Relaxed point defects in SrZnAsF (R-3m)

Each is one defect in a periodic cell, named by the atoms that it adds and removes. Nearby atoms may have rearranged, and its site needn't be the most stable one. Unless it was free, the lattice is the bulk crystal's, which may come from another functional.

One As vacancy (As13F14Sr14Zn14, charge +3), relaxed in r2SCAN+rVV10:
55
Lattice="8.2962 7.1847 0 -2.074 10.777 0 0 4.7898 10.6461" pbc="T T T"
F -0.013 4.804 0.788
F 4.145 4.776 0.79
F 2.102 8.383 0.791
F 4.157 11.977 0.789
F 6.348 8.313 0.869
F -0.124 11.9 0.876
F 6.22 15.718 0.871
Sr -0.004 2.496 1.595
Sr 2.076 5.987 1.6
Sr 0.091 9.524 1.594
Sr 4.191 9.581 1.614
Sr 2.055 13.138 1.615
Sr 6.202 13.214 1.594
Sr 4.056 16.721 1.592
As 2.062 3.608 3.613
As 0.029 7.171 3.62
As 4.134 7.168 3.623
As 2.082 10.735 3.617
As 6.24 10.816 3.618
As 4.108 14.389 3.611
Zn 0.01 4.763 4.444
Zn 2.064 8.358 4.438
Zn 4.129 11.978 4.377
Zn 2.064 15.573 4.442
Zn 0.453 12.225 4.539
Zn 5.763 8.657 4.554
Zn 6.222 15.012 4.55
Zn 4.136 7.143 6.271
Zn 0.061 7.2 6.274
Zn 2.126 10.732 6.266
Zn 6.264 10.851 6.27
Zn -0.018 14.436 6.27
Zn 4.085 14.375 6.269
Zn 6.232 17.975 6.451
As -0.01 11.973 6.905
As 4.16 11.973 6.943
As 6.215 15.584 6.914
As 4.172 19.159 6.916
As 0.008 4.819 6.999
As 2.095 8.361 6.989
As 2.055 15.561 6.993
Sr 2.055 5.98 9.01
Sr 0.022 9.588 8.962
Sr 4.139 9.569 8.959
Sr 2.103 13.154 8.961
Sr 6.23 13.165 8.986
Sr 4.121 16.754 8.986
Sr 6.226 20.416 8.997
F -0.02 7.228 9.802
F 2.069 10.775 9.787
F 6.196 10.764 9.793
F 0.027 14.335 9.801
F 4.191 14.358 9.805
F 2.046 17.942 9.811
F 6.215 18.02 9.766

One As vacancy (As13F14Sr14Zn14, charge -3), loosely relaxed in r2SCAN+rVV10:
55
Lattice="8.2962 7.1847 0 -2.074 10.777 0 0 4.7898 10.6461" pbc="T T T"
F 4.222 4.813 0.846
F 0.051 4.865 0.828
F 2.136 8.364 0.814
F 6.195 8.48 0.783
F 0.123 12.038 0.751
F 4.182 11.996 0.844
F 6.29 15.507 0.782
Sr 0.031 2.428 1.656
Sr 2.158 5.997 1.748
Sr 0.048 9.604 1.652
Sr 4.167 9.615 1.727
Sr 2.115 13.197 1.727
Sr 6.271 13.209 1.729
Sr 4.308 16.855 1.711
Zn 6.352 18.054 3.576
As 2.114 3.548 3.667
As 0.106 7.2 3.696
As 4.306 7.228 3.715
As 2.036 10.818 3.673
As 6.246 10.874 3.696
As 4.246 14.458 3.712
Zn 2.081 15.581 4.341
Zn 0.107 4.809 4.354
Zn 2.193 8.44 4.356
Zn 6.52 8.464 4.395
Zn 4.121 12.007 4.354
Zn 6.409 15.795 4.388
Zn 6.207 17.97 6.07
Zn 1.956 10.854 6.179
Zn 0.023 14.238 6.176
Zn -0.003 7.203 6.267
Zn 4.186 7.218 6.273
Zn 6.219 10.778 6.268
Zn 4.207 14.398 6.27
As 0.023 4.772 6.99
As 2.082 8.408 6.993
As 4.125 11.969 6.992
As 2.077 15.549 6.983
As -0.067 11.934 7.055
As 6.235 15.562 7.097
As 4.141 19.168 7.092
Sr 2.098 5.997 8.95
Sr 0.006 9.604 8.999
Sr 4.161 9.594 9.015
Sr 2.056 13.15 8.969
Sr 6.23 13.178 8.976
Sr 4.169 16.767 8.998
Sr 6.238 20.341 8.978
F 0.04 7.18 9.837
F 0.03 14.402 9.832
F 2.12 10.768 9.889
F 6.242 10.816 9.884
F 4.103 14.377 9.867
F 6.217 17.938 9.898
F 2.099 17.983 9.863

One As vacancy (As13F14Sr14Zn14, charge -1), relaxed in r2SCAN+rVV10:
55
Lattice="8.2962 7.1847 0 -2.074 10.777 0 0 4.7898 10.6461" pbc="T T T"
F 4.188 4.809 0.821
F 0.005 4.861 0.815
F 2.036 8.394 0.826
F 6.232 8.39 0.787
F -0.065 11.955 0.822
F 4.129 12.003 0.828
F 6.226 15.698 0.847
Sr -0.041 2.505 1.622
Sr 2.097 6.01 1.71
Sr 0.002 9.582 1.67
Sr 4.122 9.616 1.706
Sr 2.069 13.203 1.7
Sr 6.211 13.24 1.722
Sr 4.159 16.808 1.692
As 6.148 10.863 3.65
As 2.03 3.549 3.664
As 0.023 7.235 3.696
As 4.281 7.24 3.678
As 1.875 10.851 3.691
As 4.194 14.497 3.717
Zn 6.861 8.341 4.16
Zn -0.033 4.819 4.338
Zn -0.595 11.8 4.312
Zn 2.129 8.43 4.376
Zn 4.063 12.07 4.376
Zn 2.04 15.606 4.368
Zn 6.341 15.875 4.448
Zn 6.258 17.749 6.109
Zn 4.205 7.184 6.22
Zn 6.227 10.705 6.189
Zn 2.043 10.78 6.238
Zn 0.02 14.313 6.227
Zn -0.001 7.157 6.267
Zn 4.203 14.368 6.27
As -0.057 11.906 6.95
As 4.238 19.071 6.877
As 0.004 4.739 6.964
As 2.093 8.351 6.977
As 4.151 11.928 6.966
As 2.082 15.532 6.981
As 6.246 15.472 7.158
Sr 4.176 9.535 8.944
Sr 2.069 5.961 8.962
Sr 0.007 9.581 8.985
Sr 2.061 13.132 8.959
Sr 6.219 13.106 8.985
Sr 4.159 16.741 8.991
Sr 6.219 20.331 8.959
F 0.03 7.174 9.826
F 6.218 10.718 9.843
F 2.113 10.76 9.849
F 0 14.344 9.828
F 4.093 14.329 9.871
F 2.06 17.954 9.85
F 6.204 18.004 9.893

One As vacancy (As13F14Sr14Zn14, charge -2, atomic moments summing to 0.4 μB), relaxed in r2SCAN+rVV10:
55
Lattice="8.2962 7.1847 0 -2.074 10.777 0 0 4.7898 10.6461" pbc="T T T"
F 4.239 4.825 0.832
F 0.036 4.867 0.825
F 2.1 8.388 0.816
F 6.218 8.443 0.795
F 0.07 12.022 0.775
F 4.172 12.018 0.828
F 6.281 15.591 0.81
Sr 0.018 2.462 1.661
Sr 2.139 6.005 1.728
Sr 0.052 9.624 1.671
Sr 4.154 9.639 1.708
Sr 2.101 13.211 1.717
Sr 6.256 13.249 1.708
Sr 4.259 16.852 1.711
As 2.099 3.56 3.659
As 0.076 7.241 3.692
As 4.256 7.239 3.678
As 2.026 10.853 3.666
As 6.226 10.931 3.662
As 4.228 14.504 3.718
Zn 6.307 18.104 3.751
Zn 0.101 4.834 4.348
Zn 6.36 8.535 4.286
Zn 2.174 8.478 4.353
Zn 4.108 12.046 4.354
Zn 2.056 15.597 4.356
Zn 6.387 15.777 4.488
Zn 2.002 10.831 6.177
Zn 6.252 10.783 6.243
Zn 0.028 14.218 6.165
Zn 6.306 17.846 6.241
Zn 0.033 7.174 6.269
Zn 4.194 7.178 6.257
Zn 4.205 14.378 6.278
As 0.044 4.756 6.98
As 2.109 8.385 6.984
As -0.021 11.913 7.05
As 4.153 11.948 6.981
As 2.086 15.527 6.982
As 4.206 19.12 6.954
As 6.262 15.501 7.138
Sr 2.104 5.986 8.954
Sr 0.04 9.588 9.006
Sr 4.194 9.571 8.977
Sr 2.072 13.138 8.973
Sr 6.24 13.131 8.992
Sr 4.165 16.756 8.988
Sr 6.26 20.337 8.971
F 0.045 7.171 9.844
F 0.028 14.393 9.841
F 2.108 17.982 9.847
F 2.151 10.751 9.879
F 6.26 10.766 9.868
F 4.126 14.369 9.861
F 6.209 17.967 9.884

One Sr vacancy (As14F14Sr13Zn14, charge -2), relaxed in r2SCAN+rVV10:
55
Lattice="8.2962 7.1847 0 -2.074 10.777 0 0 4.7898 10.6461" pbc="T T T"
F 0.451 4.521 0.715
F 3.709 11.728 0.715
F 6.224 16.085 0.713
F 4.134 4.808 0.832
F 2.095 8.394 0.831
F 6.224 8.36 0.827
F 0.002 11.974 0.837
Sr -0.01 2.383 1.681
Sr 2.061 6.001 1.682
Sr 0.007 9.571 1.682
Sr 4.17 9.587 1.679
Sr 2.073 13.188 1.678
Sr 4.144 16.752 1.684
As -0.031 7.162 3.625
As 6.222 10.813 3.618
As 4.171 14.356 3.621
As 2.075 3.592 3.705
As 4.145 7.188 3.695
As 2.072 10.768 3.697
As 6.217 17.964 3.712
Zn -0.032 4.791 4.347
Zn 4.168 11.981 4.334
Zn 6.217 15.52 4.349
Zn 2.017 8.336 4.393
Zn 6.209 8.432 4.393
Zn -0.002 11.964 4.423
Zn 2.113 15.531 4.396
Zn 0 7.197 6.207
Zn 6.233 10.784 6.198
Zn 4.149 14.401 6.198
Zn 4.154 7.212 6.267
Zn 2.089 10.792 6.259
Zn 0.008 14.395 6.268
Zn 6.228 17.968 6.273
As 0.002 4.788 7
As 2.06 8.386 7.014
As 0.011 11.985 7.019
As 4.159 11.988 6.966
As 2.082 15.588 7.017
As 6.222 15.561 6.998
As 4.151 19.173 7.013
Sr 2.065 5.989 9.002
Sr -0.035 9.594 9.041
Sr 4.118 9.601 8.983
Sr 6.226 13.142 8.974
Sr 2.104 13.194 8.982
Sr 4.18 16.785 9.038
Sr 6.222 20.336 9.035
F 6.22 17.971 9.735
F -0.038 7.1 9.822
F 6.129 10.781 9.821
F 2.112 10.86 9.822
F 4.194 14.295 9.82
F 0.087 14.387 9.823
F 2.011 18.039 9.825

One interstitial As atom (As15F14Sr14Zn14, charge +1), loosely relaxed in r2SCAN+rVV10:
57
Lattice="8.2962 7.1847 0 -2.074 10.777 0 0 4.7898 10.6461" pbc="T T T"
F 4.143 11.99 0.727
F -0.034 4.73 0.826
F 4.159 4.772 0.793
F 2.106 8.342 0.786
F 6.235 8.347 0.84
F 0.015 11.934 0.811
F 6.245 15.58 0.755
Sr 2.04 5.913 1.632
Sr 0.076 9.524 1.59
Sr 4.154 9.599 1.562
Sr 2.077 13.155 1.606
Sr 6.188 13.216 1.579
Sr 4.151 16.757 1.639
Sr -0.041 2.331 1.74
As 2.083 3.523 3.648
As -0.019 7.104 3.626
As 4.03 7.152 3.56
As 2.164 10.722 3.591
As 6.059 11.01 3.61
As 4.078 14.44 3.62
As 6.446 17.687 3.662
Zn 0.001 4.711 4.377
Zn 1.998 8.347 4.366
Zn 5.525 8.767 4.364
Zn 0.221 11.878 4.356
Zn 4.034 12.116 4.38
Zn 2.036 15.563 4.394
Zn 6.222 15.332 4.454
As 5.73 19.498 5.106
Zn 0.052 7.11 6.22
Zn 4.051 7.118 6.155
Zn 2.233 10.708 6.21
Zn 6.178 10.955 6.239
Zn 0.044 14.295 6.232
Zn 4.122 14.394 6.205
Zn 6.773 17.626 6.269
As 6.09 8.4 6.87
As 0.053 4.741 6.971
As 2.084 8.338 6.966
As 0.245 11.903 7.012
As 4.166 12.025 6.995
As 6.261 15.437 7.019
As 2.075 15.545 6.969
Sr 4.164 16.752 8.91
Sr 6.265 20.298 8.897
Sr 2.083 5.959 8.984
Sr 0.042 9.513 9.018
Sr 4.137 9.593 8.971
Sr 6.278 13.107 9.006
Sr 2.126 13.161 8.991
F 6.234 17.944 9.748
F 2.089 10.725 9.832
F 6.242 10.717 9.795
F 0.019 14.327 9.779
F 4.199 14.372 9.775
F 2.094 17.973 9.764
F 0.017 7.13 9.881

One interstitial As atom (As15F14Sr14Zn14, charge +3), relaxed in r2SCAN+rVV10:
57
Lattice="8.2962 7.1847 0 -2.074 10.777 0 0 4.7898 10.6461" pbc="T T T"
F -0.049 4.765 0.814
F 4.149 4.821 0.798
F 2.096 8.35 0.809
F 6.231 8.41 0.794
F 4.122 11.942 0.799
F 0.049 11.952 0.823
F 6.214 15.568 0.791
Sr 0.028 2.372 1.611
Sr 2.048 5.951 1.612
Sr 0.019 9.532 1.593
Sr 4.144 9.562 1.576
Sr 2.071 13.199 1.612
Sr 6.169 13.17 1.584
Sr 4.164 16.799 1.574
As 2.045 3.583 3.635
As -0.103 7.095 3.579
As 4.106 14.489 3.593
As 6.336 17.906 3.58
As 4.147 7.19 3.682
As 2.098 10.742 3.69
As 6.179 10.731 3.69
Zn 1.876 8.213 4.326
Zn 6.413 8.214 4.312
Zn 4.119 12.208 4.286
Zn -0.014 12.009 4.448
Zn 2.009 15.522 4.44
Zn 6.216 15.551 4.382
Zn 0.02 4.758 4.46
As 4.168 9.626 5.155
Zn -0.035 7.207 6.171
Zn 0.013 14.379 6.226
Zn 4.184 14.439 6.184
Zn 6.26 17.932 6.175
Zn 4.158 7.04 6.323
Zn 1.911 10.869 6.325
Zn 6.394 10.894 6.33
As 2.076 8.394 6.904
As 4.148 11.986 6.881
As 4.154 19.174 6.895
As 0.088 4.853 7.013
As -0.082 12.015 7.01
As 2.095 15.491 7
As 6.238 15.576 6.96
Sr 2.112 5.989 9.01
Sr -0.026 9.581 8.989
Sr 4.144 9.591 8.976
Sr 2.062 13.144 8.992
Sr 6.245 13.204 8.967
Sr 4.146 16.752 8.97
Sr 6.208 20.383 8.992
F 0.037 7.189 9.795
F 2.063 10.748 9.787
F 6.197 10.802 9.763
F 4.145 14.343 9.776
F 0.006 14.361 9.798
F 2.089 17.999 9.787
F 6.18 17.975 9.778

One interstitial As atom (As15F14Sr14Zn14, charge -1), loosely relaxed in r2SCAN+rVV10:
57
Lattice="8.2962 7.1847 0 -2.074 10.777 0 0 4.7898 10.6461" pbc="T T T"
F 6.225 17.62 0.339
F 2.766 11.193 0.419
As 4.763 14.291 0.669
F 0.428 4.554 0.777
F 4.003 4.921 0.836
F 2.062 8.334 0.839
F 6.135 8.58 0.844
F 0.06 12.023 0.799
Sr 2.016 13.212 1.546
Sr 0.047 2.165 1.566
Sr 6.189 6.248 1.562
Sr 4.068 9.598 1.631
Sr 0.032 9.683 1.6
Sr 2.128 6.031 1.696
Sr 6.73 12.606 1.761
As 4.321 14.305 3.284
As 0.055 7.173 3.622
As 2.107 3.53 3.679
As 4.169 7.184 3.707
As 2.061 10.789 3.712
As 6.251 17.922 3.731
As 6.286 10.6 3.764
Zn 4.207 11.939 4.285
Zn 2.13 15.517 4.273
Zn 6.249 15.503 4.29
Zn 2.087 8.383 4.419
Zn 0.069 4.735 4.45
Zn 6.249 8.253 4.514
Zn -0.008 11.941 4.487
Zn 0.043 7.242 6.213
Zn 4.185 7.251 6.309
Zn 2.025 10.844 6.264
Zn 6.243 10.782 6.317
Zn 0.001 14.369 6.262
Zn 6.216 18.036 6.294
Zn 4.202 14.412 6.443
As 4.154 12.028 6.851
As 2.12 15.574 6.861
As 6.231 15.617 6.858
As 0.004 4.864 6.966
As 2.087 8.419 6.989
As -0.068 12.008 7.131
As 4.176 19.175 7.131
Sr 2.117 5.933 8.982
Sr 0.031 9.498 8.982
Sr 4.152 9.631 9.036
Sr 2.092 13.153 8.988
Sr 6.282 13.385 9.019
Sr 6.124 20.737 9.115
Sr 4.094 16.729 9.179
F 0.135 7.148 9.742
F 5.939 11.124 9.722
F 4.14 14.196 9.75
F 1.879 18.093 9.696
F 2.063 10.827 9.793
F 0.125 14.337 9.781
F 6.238 16.126 10.3

One interstitial As atom (As15F14Sr14Zn14, charge -3), loosely relaxed in r2SCAN+rVV10:
57
Lattice="8.2962 7.1847 0 -2.074 10.777 0 0 4.7898 10.6461" pbc="T T T"
As 0.764 7.376 0.021
F 4.333 4.75 0.941
F 6.208 8.342 0.877
F 4.291 11.958 0.904
F 5.986 15.452 0.931
F -0.24 4.449 0.978
F 0.068 12.176 1.024
Sr 4.105 9.587 1.613
Sr -0.033 9.703 1.58
Sr 2.18 13.103 1.648
Sr 6.394 13.2 1.648
Sr -0.003 2.233 1.698
Sr 2.077 5.594 1.735
Sr 4.178 16.77 1.696
As 4.136 7.152 3.598
As 2.086 10.714 3.67
As 6.22 10.71 3.692
As 0.025 14.212 3.737
As 4.191 14.296 3.699
As 6.208 17.861 3.737
As 0.038 7.132 3.76
Zn 2.087 8.323 4.4
Zn 6.217 8.314 4.443
Zn 4.153 11.89 4.419
Zn 2.093 15.504 4.36
Zn 0.025 4.712 4.461
Zn -0.005 11.844 4.49
Zn 6.257 15.467 4.483
Zn 4.209 7.333 6.211
Zn 4.242 14.44 6.246
Zn 0.053 7.192 6.279
Zn 2.147 10.811 6.301
Zn 6.336 10.788 6.279
Zn 0.076 14.384 6.284
Zn 6.286 17.973 6.328
As 2.113 15.726 6.872
As 0.11 4.785 7.025
As 2.125 8.418 6.984
As 0.077 11.987 6.99
As 4.248 11.986 7.013
As 6.292 15.574 7.09
As 4.214 19.191 7.056
Sr 2.304 13.516 8.777
Sr 6.403 13.06 9.041
Sr 4.117 9.577 9.089
Sr 4.133 16.703 9.075
Sr 2.162 6.148 9.221
Sr 0.079 9.591 9.169
Sr 6.363 20.336 9.152
F 4.403 14.321 9.836
F 6.114 17.891 9.818
F 2.295 18.072 9.848
F -0.045 7.168 9.854
F 6.164 10.74 9.854
F 2.132 8.829 10.33
F -1.427 15.276 10.331
F 1.915 15.444 10.424

One interstitial As atom (As15F14Sr14Zn14, charge +2, atomic moments summing to 0.6 μB), loosely relaxed in r2SCAN+rVV10:
57
Lattice="8.2962 7.1847 0 -2.074 10.777 0 0 4.7898 10.6461" pbc="T T T"
F -0.039 4.733 0.814
F 4.144 4.773 0.793
F 2.089 8.345 0.791
F 6.247 8.333 0.839
F 0.013 11.943 0.809
F 4.162 11.964 0.751
F 6.241 15.59 0.791
Sr 2.026 5.926 1.608
Sr 0.06 9.547 1.604
Sr 4.157 9.57 1.561
Sr 2.09 13.152 1.596
Sr 6.199 13.199 1.585
Sr 4.135 16.733 1.633
Sr -0.01 2.353 1.668
As 2.083 3.538 3.633
As -0.028 7.148 3.62
As 4.023 7.116 3.557
As 2.167 10.71 3.588
As 6.12 10.913 3.614
As 4.101 14.394 3.618
As 6.356 17.813 3.689
Zn 0.236 11.902 4.324
Zn 0.021 4.771 4.373
Zn 2.007 8.342 4.371
Zn 5.551 8.674 4.39
Zn 4.061 12.056 4.392
Zn 6.203 15.381 4.443
Zn 2.053 15.524 4.398
As 5.866 19.713 5.165
Zn 0.074 7.12 6.213
Zn 4.072 7.088 6.151
Zn 2.182 10.694 6.194
Zn 0.067 14.338 6.222
Zn 4.129 14.368 6.201
Zn 6.155 10.976 6.268
Zn 6.634 17.61 6.291
As 4.102 19.167 6.857
As 0.043 4.745 6.966
As 2.109 8.334 6.964
As 0.159 11.903 6.979
As 4.123 12.008 6.995
As 6.264 15.406 7.013
As 2.098 15.537 6.977
Sr 4.174 16.728 8.938
Sr 6.265 20.323 8.948
Sr 2.093 5.964 8.982
Sr 0.034 9.51 9.003
Sr 4.133 9.584 8.975
Sr 6.26 13.094 9.016
Sr 2.096 13.156 8.993
F 0.016 7.13 9.843
F 2.071 10.733 9.806
F 6.237 10.702 9.794
F 0.011 14.335 9.786
F 4.184 14.348 9.776
F 2.117 17.967 9.759
F 6.231 17.957 9.756

One interstitial As atom (As15F14Sr14Zn14, charge -2, atomic moments summing to 0.6 μB), loosely relaxed in r2SCAN+rVV10:
57
Lattice="8.2962 7.1847 0 -2.074 10.777 0 0 4.7898 10.6461" pbc="T T T"
As 0.717 7.374 0.004
F 4.35 4.745 0.928
F 6.213 8.343 0.885
F 4.273 11.95 0.896
F 5.998 15.457 0.948
F -0.23 4.472 0.983
F 0.058 12.183 1.024
Sr 4.13 9.595 1.633
Sr -0.05 9.748 1.565
Sr 2.179 13.099 1.638
Sr 6.344 13.176 1.641
Sr -0.01 2.251 1.698
Sr 2.12 5.551 1.71
Sr 4.186 16.778 1.704
As 4.137 7.15 3.601
As 0.054 7.142 3.659
As 2.088 10.716 3.69
As 6.22 10.719 3.697
As 4.188 14.301 3.692
As 0.027 14.209 3.769
As 6.229 17.892 3.779
Zn 0.026 4.722 4.44
Zn 2.086 8.322 4.4
Zn 6.213 8.325 4.447
Zn 4.157 11.9 4.433
Zn 2.1 15.512 4.373
Zn 6.261 15.483 4.44
Zn 0.029 11.854 4.506
Zn 4.211 7.317 6.209
Zn 4.236 14.419 6.226
Zn 0.073 7.196 6.266
Zn 2.146 10.812 6.317
Zn 6.326 10.797 6.273
Zn 0.077 14.376 6.317
Zn 6.288 17.975 6.37
As 2.117 15.714 6.883
As 0.105 4.799 6.991
As 2.119 8.411 6.973
As 4.236 11.986 7.03
As 6.296 15.557 7.038
As 4.21 19.19 7.048
As 0.092 11.988 7.088
Sr 2.33 13.53 8.812
Sr 6.4 13.052 9.047
Sr 4.137 9.555 9.073
Sr 4.134 16.706 9.064
Sr 2.161 6.146 9.218
Sr 0.05 9.548 9.17
Sr 6.3 20.344 9.161
F 4.417 14.333 9.842
F 6.109 17.88 9.811
F 2.289 18.052 9.839
F -0.049 7.167 9.853
F 6.17 10.736 9.856
F 2.135 8.84 10.323
F -1.427 15.274 10.307
F 1.903 15.419 10.434

F in place of one As atom (As13F15Sr14Zn14, charge +2), loosely relaxed in r2SCAN+rVV10:
56
Lattice="8.2962 7.1847 0 -2.074 10.777 0 0 4.7898 10.6461" pbc="T T T"
F 0.01 4.759 0.831
F 4.176 4.818 0.833
F 2.051 8.384 0.835
F 6.165 8.417 0.822
F 0.059 12.008 0.832
F 4.156 11.977 0.811
F 6.222 15.503 0.82
Sr 2.078 5.982 1.626
Sr 4.127 9.582 1.632
Sr 2.089 13.193 1.633
Sr 6.233 13.154 1.611
Sr -0.002 2.307 1.679
Sr -0.076 9.619 1.68
Sr 4.22 16.816 1.675
F 6.222 17.962 2.356
As 2.067 3.605 3.649
As 2.071 10.754 3.645
As 6.224 10.804 3.645
As 4.115 14.389 3.642
As 0.033 7.163 3.651
As 4.128 7.166 3.658
Zn 2.064 8.37 4.45
Zn 4.126 11.984 4.397
Zn 0.005 4.757 4.453
Zn 2.067 15.573 4.461
Zn 5.758 8.649 4.572
Zn 0.443 12.228 4.569
Zn 6.227 15.022 4.561
Zn 4.134 7.143 6.299
Zn 0.069 7.198 6.287
Zn 2.128 10.733 6.278
Zn 6.25 10.864 6.278
Zn -0.027 14.429 6.293
Zn 4.087 14.372 6.282
Zn 6.239 17.976 6.483
As -0.003 11.958 6.949
As 6.219 15.586 6.937
As 4.176 19.161 6.942
As 0.003 4.82 7.021
As 2.101 8.37 7.022
As 4.145 11.982 6.993
As 2.053 15.554 7.021
Sr 2.076 5.992 9.033
Sr 0.031 9.541 9.023
Sr 4.167 9.599 9.02
Sr 2.059 13.169 9.024
Sr 6.208 13.176 9.011
Sr 4.117 16.752 9.004
Sr 6.227 20.391 9.019
F -0.017 7.169 9.847
F 2.066 10.775 9.816
F 6.244 10.791 9.838
F -0.021 14.367 9.849
F 4.125 14.38 9.81
F 6.229 17.944 9.765
F 2.1 17.989 9.815

F in place of one Sr atom (As14F15Sr13Zn14, charge -3), relaxed in r2SCAN+rVV10:
56
Lattice="8.2962 7.1847 0 -2.074 10.777 0 0 4.7898 10.6461" pbc="T T T"
F 0.628 4.482 0.767
F 3.52 11.705 0.753
F 6.231 16.136 0.753
F 4.131 4.853 0.89
F 6.2 8.249 0.935
F 2.073 8.424 0.894
F -0.002 11.987 0.904
Sr -0.12 2.433 1.655
Sr 2.092 6.059 1.742
Sr 0.015 9.614 1.729
Sr 4.244 9.645 1.656
Sr 2 13.231 1.735
Sr 4.146 16.731 1.74
As -0.039 7.189 3.648
As 2.069 10.789 3.748
As 6.211 10.826 3.714
As 4.159 14.354 3.654
As 6.206 18.003 3.736
As 2.052 3.618 3.766
As 4.149 7.225 3.755
Zn -0.048 4.822 4.401
Zn 4.148 11.991 4.411
Zn 6.206 15.553 4.374
Zn 2.008 8.363 4.453
Zn 6.208 8.449 4.488
Zn -0.014 11.983 4.479
Zn 2.108 15.556 4.453
Zn 0.013 7.226 6.245
Zn 4.15 14.409 6.242
Zn 4.134 7.241 6.338
Zn 2.08 10.827 6.315
Zn 6.229 10.802 6.281
Zn 0.011 14.42 6.325
Zn 6.21 18.01 6.311
As -0.002 4.841 7.044
As 4.159 12.021 7.034
As 6.226 15.59 6.956
As 2.039 8.427 7.08
As -0.016 11.991 7.08
As 2.115 15.608 7.072
As 4.134 19.176 7.106
Sr 2.144 6.006 9.047
Sr 4.103 9.646 9.041
Sr 2.038 13.177 9.019
Sr 6.221 13.308 9.111
Sr 6.201 20.459 9.056
Sr -0.189 9.531 9.205
Sr 4.353 16.721 9.197
F 0.112 6.987 9.846
F 4.04 14.198 9.843
F 6.225 18.187 9.781
F 6.117 10.833 9.862
F 2.102 10.891 9.879
F 0.079 14.421 9.867
F 1.985 18.12 9.893
F 6.235 15.513 10.444

F in place of one Zn atom (As14F15Sr14Zn13, charge -1), loosely relaxed in r2SCAN+rVV10:
56
Lattice="8.2962 7.1847 0 -2.074 10.777 0 0 4.7898 10.6461" pbc="T T T"
F -0.017 4.786 0.766
F 4.127 4.794 0.777
F 2.085 8.386 0.832
F 6.209 8.379 0.769
F 0.011 11.961 0.771
F 4.111 11.956 0.786
F 6.202 15.537 0.78
Sr -0.011 2.383 1.627
Sr 2.059 5.99 1.644
Sr -0.041 9.569 1.65
Sr 2.079 13.176 1.631
Sr 4.168 16.777 1.649
Sr 4.178 9.578 1.655
Sr 6.202 13.154 1.695
As 2.07 3.602 3.589
As -0.037 7.192 3.649
As 4.178 7.2 3.645
As 2.088 10.759 3.592
As 4.159 14.392 3.641
As 6.251 17.986 3.578
As 6.225 10.738 3.654
Zn -0.029 4.777 4.341
Zn 2.059 8.31 4.334
Zn -0.04 11.936 4.342
Zn 4.16 11.982 4.337
Zn 2.074 15.57 4.334
Zn 6.345 8.289 4.517
Zn 6.207 15.707 4.494
Zn 2.183 10.546 6.11
Zn 4.138 14.359 6.24
Zn -0.034 14.473 6.15
Zn -0.137 7.115 6.251
Zn 4.097 7.212 6.26
Zn 6.113 10.7 6.252
As 0.406 12.121 6.795
As 4.037 11.967 6.947
As 2.041 15.554 6.947
As -0.05 4.7 6.955
As 1.967 8.29 6.971
As 6.16 15.504 6.974
As 4.037 19.147 6.992
F -1.236 11.337 7.608
Sr -0.098 9.598 8.91
Sr 4.072 9.56 8.94
Sr 6.203 13.145 8.93
Sr 4.155 16.785 8.911
Sr 6.135 20.291 8.947
Sr 2.031 5.946 8.958
Sr 2.115 13.231 9.052
F -0.028 7.169 9.795
F 2 10.816 9.806
F 6.182 10.752 9.811
F -0.032 14.309 9.806
F 4.161 14.373 9.824
F 2.027 17.943 9.805
F 6.139 17.916 9.928

F in place of one Zn atom (As14F15Sr14Zn13, charge -3), relaxed in r2SCAN+rVV10:
56
Lattice="8.2962 7.1847 0 -2.074 10.777 0 0 4.7898 10.6461" pbc="T T T"
F 6.203 8.381 0.743
F 0.032 11.987 0.743
F 0.103 4.727 0.771
F 4.13 4.791 0.753
F 2.089 8.401 0.756
F 4.062 11.94 0.775
F 6.225 15.609 0.752
Sr 0.001 2.393 1.607
Sr 2.065 5.987 1.605
Sr -0.022 9.577 1.605
Sr 4.157 9.596 1.605
Sr 2.082 13.172 1.612
Sr 4.169 16.762 1.603
Sr 6.215 13.187 1.894
As 6.222 17.968 3.5
As 2.078 3.571 3.594
As 0.026 7.196 3.634
As 4.156 7.2 3.59
As 6.22 10.738 3.636
As 2.058 10.78 3.602
As 4.117 14.404 3.647
Zn 0.02 4.747 4.369
Zn 2.079 8.384 4.361
Zn 4.12 11.965 4.369
Zn 2.037 15.595 4.362
Zn 6.329 8.275 4.47
Zn -0.12 11.896 4.459
Zn 6.234 15.711 4.47
Zn -0.041 7.035 6.242
Zn 4.044 7.323 6.222
Zn 2.102 10.79 6.222
Zn 6.203 10.814 6.24
Zn 0.176 14.367 6.212
Zn 4.145 14.354 6.257
As 0.089 4.661 6.95
As 6.009 8.502 6.894
As 4.144 11.98 6.942
As 0.189 12.067 6.893
As 6.236 15.347 6.893
As 2.13 15.683 6.943
As 1.939 8.371 6.955
F 6.194 17.956 8.029
Sr 2.078 5.984 8.917
Sr 4.076 9.586 8.9
Sr -0.177 9.676 8.868
Sr 6.253 13.12 8.894
Sr 2.097 13.229 8.902
Sr 4.302 16.854 8.865
Sr 6.214 20.151 8.852
F -0.007 7.135 9.783
F 6.194 10.731 9.778
F 2.041 10.832 9.779
F 0.014 14.378 9.782
F 4.189 14.377 9.776
F 2.06 17.986 9.781
F 6.244 17.905 10.295
